Relaxed surfaces of CuSn3Zr4Te4 (P-42m)

Miller indices refer to the conventional cell with roughly a = 5.6 Å, c = 8.7 Å. A slab's termination, or an adsorbate's site, needn't be the most stable one. Unless it was free, the lattice is the bulk crystal's, which may come from another functional.

A (001) slab (1 Cu, 3 Sn, 4 Te and 4 Zr atoms), relaxed in r2SCAN:
12
Lattice="5.6752 0 0 0 5.6752 0 0 0 21.5937" pbc="T T F"
Te 1.402 1.402 7.408
Te 4.273 4.273 7.408
Zr 4.238 1.437 8.513
Zr 1.437 4.238 8.513
Cu 0 0 10.797
Sn 2.838 0 10.797
Sn 0 2.838 10.797
Sn 2.838 2.838 10.797
Zr 1.437 1.437 13.08
Zr 4.238 4.238 13.08
Te 4.273 1.402 14.185
Te 1.402 4.273 14.185

A (001) slab with F added as an adsorbate (2 Cu, 1 F, 6 Sn, 8 Te and 8 Zr atoms), relaxed in r2SCAN with the first 16 atoms held:
25
Lattice="5.6752 5.6752 0 -5.6752 5.6752 0 0 0 21.5937" pbc="T T F"
Te 1.402 1.402 6.158
Te -1.402 4.273 6.158
Te 4.273 4.273 6.158
Te 1.402 7.077 6.158
Zr -1.437 1.437 7.263
Zr -4.238 4.238 7.263
Zr 1.437 4.238 7.263
Zr -1.437 7.113 7.263
Cu 0 0 9.547
Sn -2.838 2.838 9.547
Sn 0 2.838 9.547
Sn 2.838 2.838 9.547
Sn -2.838 5.675 9.547
Cu 0 5.675 9.547
Sn 2.838 5.675 9.547
Sn 0 8.513 9.547
Zr -1.437 4.239 11.815
Zr 1.456 1.456 11.87
Zr 1.46 7.135 11.86
Zr 4.232 4.232 12.037
Te 1.295 4.295 12.928
Te -1.38 6.97 12.928
Te -1.387 1.511 12.955
Te -4.164 4.289 12.955
F 4.216 4.216 13.981
